Relaxed structures: Pm-3m BaZrO3(110) on F-43m ZnS(110)

3 cells of BaZrO3(110) on 4 of ZnS(110), with [1-11] along [1-10]; the film is strained by +4.5% and +4.5% in the plane and −2.7% along its normal. The learned potential PET-MAD placed the film on the substrate, for up to three pairs of terminations. DFT then relaxed up to 6 Å on each side of the interface, with the rest of the substrate held and the rest of the film rigid, and the same atoms of each slab alone.

The interface (21 Ba, 63 O, 40 S, 40 Zn and 21 Zr atoms), relaxed in r2SCAN+rVV10:
185
Lattice="7.595 0 0 0 10.7409 0 0 0 51.2" pbc="T T F"
S 3.796 4.121 6.535
S 7.593 4.121 6.535
S 3.796 9.491 6.535
S 7.593 9.491 6.535
Zn 1.896 3.067 7.1
Zn 5.693 3.067 7.1
Zn 1.896 8.438 7.1
Zn 5.693 8.438 7.1
Zn 0.002 5.366 8.475
Zn 3.799 5.366 8.475
Zn 0.002 10.737 8.475
Zn 3.799 10.737 8.475
S 1.9 1.343 8.576
S 5.697 1.343 8.576
S 1.9 6.714 8.576
S 5.697 6.714 8.576
S 0.001 4.047 10.434
S 3.799 4.047 10.434
S 0.001 9.418 10.434
S 3.799 9.418 10.434
Zn 1.9 2.696 10.483
Zn 5.697 2.696 10.483
Zn 1.9 8.066 10.483
Zn 5.697 8.066 10.483
Zn 0 0 12.353
Zn 3.798 0 12.353
S 1.899 1.343 12.353
S 5.696 1.343 12.353
Zn 0 5.37 12.353
Zn 3.798 5.37 12.353
S 1.899 6.713 12.353
S 5.696 6.713 12.353
Zn 1.899 2.685 14.252
Zn 5.696 2.685 14.252
S 0 4.028 14.252
S 3.798 4.028 14.252
Zn 1.899 8.056 14.252
Zn 5.696 8.056 14.252
S 0 9.398 14.252
S 3.798 9.398 14.252
Zn 0 0 16.151
Zn 3.798 0 16.151
S 1.899 1.343 16.151
S 5.696 1.343 16.151
Zn 0 5.37 16.151
Zn 3.798 5.37 16.151
S 1.899 6.713 16.151
S 5.696 6.713 16.151
Zn 1.899 2.685 18.05
Zn 5.696 2.685 18.05
S 0 4.028 18.05
S 3.798 4.028 18.05
Zn 1.899 8.056 18.05
Zn 5.696 8.056 18.05
S 0 9.398 18.05
S 3.798 9.398 18.05
S 1.89 1.302 19.91
Zn 3.836 5.398 19.924
Zn 7.585 5.419 19.889
S 1.91 6.72 19.943
Zn 3.808 10.731 19.935
S 5.679 1.352 19.989
S 5.711 6.763 20
Zn 7.559 10.729 19.977
Zn 1.928 2.731 21.733
S 7.588 3.991 21.694
S 3.842 4.038 21.797
Zn 1.834 8.089 21.824
S 3.809 9.341 21.801
S 7.545 9.434 21.937
Zn 5.729 2.641 21.956
Zn 5.695 7.99 22.013
Zn 3.804 0.07 23.533
S 2.029 1.528 23.646
Zn 7.518 5.266 23.554
Zn 3.515 5.457 23.559
Zn 0.318 0.049 23.795
S 1.684 6.871 23.757
S 5.844 1.337 23.946
S 5.631 6.624 23.982
O 0.089 3.897 24.963
O 3.365 4.536 25.246
O 3.702 9.9 25.202
O 0.678 10.12 25.616
Zr 7.052 2.524 26.125
Ba 3.446 2.108 26.307
Zr 2.303 9.102 26.306
Ba 5.951 9.132 26.26
Zr 4.519 5.572 26.461
Ba 1.065 5.654 26.54
O 3.411 7.315 26.614
O 5.64 3.711 26.737
O 5.806 0.957 27.596
O 0.886 2.829 27.587
O 6.061 6.462 27.64
O 0.829 8.175 27.746
O 3.35 4.804 27.946
O 3.09 10.143 27.864
Zr 4.615 0.234 29.142
Ba 0.79 0.188 29.165
O 3.359 2.021 29.225
Zr 7.126 7.385 29.169
O 5.834 9.127 29.172
Zr 2.081 3.774 29.256
Ba 5.873 3.834 29.32
O 0.784 5.494 29.283
Ba 3.299 7.423 29.301
O 5.855 1.082 30.647
O 0.792 2.872 30.647
O 3.324 4.662 30.647
O 5.855 6.452 30.647
O 0.792 8.242 30.647
O 3.324 10.032 30.647
O 0.792 0.187 32.09
Ba 3.324 1.977 32.09
Zr 7.121 1.977 32.09
O 5.855 3.767 32.09
Ba 0.792 5.557 32.09
Zr 4.59 5.557 32.09
O 3.324 7.347 32.09
Zr 2.058 9.137 32.09
Ba 5.855 9.137 32.09
O 5.855 1.082 33.532
O 0.792 2.872 33.532
O 3.324 4.662 33.532
O 5.855 6.452 33.532
O 0.792 8.242 33.532
O 3.324 10.032 33.532
Ba 0.792 0.187 34.974
Zr 4.59 0.187 34.974
O 3.324 1.977 34.974
Zr 2.058 3.767 34.974
Ba 5.855 3.767 34.974
O 0.792 5.557 34.974
Ba 3.324 7.347 34.974
Zr 7.121 7.347 34.974
O 5.855 9.137 34.974
O 5.855 1.082 36.417
O 0.792 2.872 36.417
O 3.324 4.662 36.417
O 5.855 6.452 36.417
O 0.792 8.242 36.417
O 3.324 10.032 36.417
O 0.792 0.187 37.859
Ba 3.324 1.977 37.859
Zr 7.121 1.977 37.859
O 5.855 3.767 37.859
Ba 0.792 5.557 37.859
Zr 4.59 5.557 37.859
O 3.324 7.347 37.859
Zr 2.058 9.137 37.859
Ba 5.855 9.137 37.859
O 5.855 1.082 39.302
O 0.792 2.872 39.302
O 3.324 4.662 39.302
O 5.855 6.452 39.302
O 0.792 8.242 39.302
O 3.324 10.032 39.302
Ba 0.85 0.215 40.697
Ba 5.914 3.795 40.697
Ba 3.382 7.376 40.697
Zr 4.628 0.198 40.768
O 3.295 1.963 40.76
Zr 2.096 3.779 40.768
O 0.763 5.543 40.76
Zr 7.16 7.359 40.768
O 5.827 9.123 40.76
O 0.596 2.733 41.94
O 5.659 6.314 41.94
O 3.127 9.894 41.94
O 5.603 0.911 42.432
O 3.071 4.491 42.432
O 0.539 8.071 42.432
O 0.715 0.143 43.54
Zr 7.295 2.075 43.549
O 5.779 3.723 43.54
Zr 4.763 5.655 43.549
O 3.247 7.304 43.54
Zr 2.232 9.236 43.549
Ba 3.269 1.923 43.702
Ba 0.737 5.503 43.702
Ba 5.801 9.083 43.702
O 0.949 2.984 44.667
O 6.012 6.565 44.667
O 3.48 10.145 44.667

The strained slab of Pm-3m BaZrO3(110) alone (21 Ba, 63 O and 21 Zr atoms), relaxed in r2SCAN+rVV10:
105
Lattice="7.595 0 0 0 10.7409 0 0 0 33.6" pbc="T T F"
O 0.933 2.964 7.109
O 5.997 6.544 7.109
O 3.465 10.124 7.109
Ba 3.259 1.928 8.077
Ba 0.727 5.508 8.077
Ba 5.79 9.088 8.077
Zr 7.276 2.083 8.239
Zr 4.744 5.663 8.239
Zr 2.213 9.243 8.239
O 0.72 0.126 8.257
O 5.784 3.706 8.257
O 3.252 7.287 8.257
O 5.599 0.89 9.339
O 3.067 4.471 9.339
O 0.535 8.051 9.339
O 0.599 2.726 9.838
O 5.662 6.306 9.838
O 3.13 9.887 9.838
Zr 4.617 0.207 11.013
O 3.307 1.952 11.017
Zr 2.085 3.788 11.013
O 0.776 5.533 11.017
Zr 7.149 7.368 11.013
O 5.839 9.113 11.017
Ba 0.84 0.217 11.082
Ba 5.903 3.797 11.082
Ba 3.372 7.377 11.082
O 5.857 1.075 12.472
O 0.794 2.865 12.472
O 3.326 4.655 12.472
O 5.857 6.445 12.472
O 0.794 8.236 12.472
O 3.326 10.026 12.472
O 0.794 0.18 13.915
Ba 3.326 1.97 13.915
Zr 7.123 1.97 13.915
O 5.857 3.76 13.915
Ba 0.794 5.55 13.915
Zr 4.591 5.55 13.915
O 3.326 7.341 13.915
Zr 2.06 9.131 13.915
Ba 5.857 9.131 13.915
O 5.857 1.075 15.357
O 0.794 2.865 15.357
O 3.326 4.655 15.357
O 5.857 6.445 15.357
O 0.794 8.236 15.357
O 3.326 10.026 15.357
Ba 0.794 0.18 16.799
Zr 4.591 0.18 16.799
O 3.326 1.97 16.799
Zr 2.06 3.76 16.799
Ba 5.857 3.76 16.799
O 0.794 5.55 16.799
Ba 3.326 7.341 16.799
Zr 7.123 7.341 16.799
O 5.857 9.131 16.799
O 5.857 1.075 18.242
O 0.794 2.865 18.242
O 3.326 4.655 18.242
O 5.857 6.445 18.242
O 0.794 8.236 18.242
O 3.326 10.026 18.242
O 0.794 0.18 19.684
Ba 3.326 1.97 19.684
Zr 7.123 1.97 19.684
O 5.857 3.76 19.684
Ba 0.794 5.55 19.684
Zr 4.591 5.55 19.684
O 3.326 7.341 19.684
Zr 2.06 9.131 19.684
Ba 5.857 9.131 19.684
O 5.857 1.075 21.127
O 0.794 2.865 21.127
O 3.326 4.655 21.127
O 5.857 6.445 21.127
O 0.794 8.236 21.127
O 3.326 10.026 21.127
Ba 0.852 0.208 22.522
Ba 5.915 3.789 22.522
Ba 3.384 7.369 22.522
Zr 4.63 0.192 22.593
O 3.297 1.956 22.585
Zr 2.098 3.772 22.593
O 0.765 5.536 22.585
Zr 7.162 7.352 22.593
O 5.829 9.117 22.585
O 0.598 2.727 23.765
O 5.661 6.307 23.765
O 3.129 9.887 23.765
O 5.604 0.904 24.257
O 3.073 4.484 24.257
O 0.541 8.065 24.257
O 0.717 0.136 25.365
Zr 7.297 2.068 25.374
O 5.78 3.717 25.365
Zr 4.765 5.649 25.374
O 3.249 7.297 25.365
Zr 2.234 9.229 25.374
Ba 3.271 1.916 25.527
Ba 0.739 5.496 25.527
Ba 5.802 9.077 25.527
O 0.951 2.978 26.493
O 6.014 6.558 26.493
O 3.482 10.138 26.493
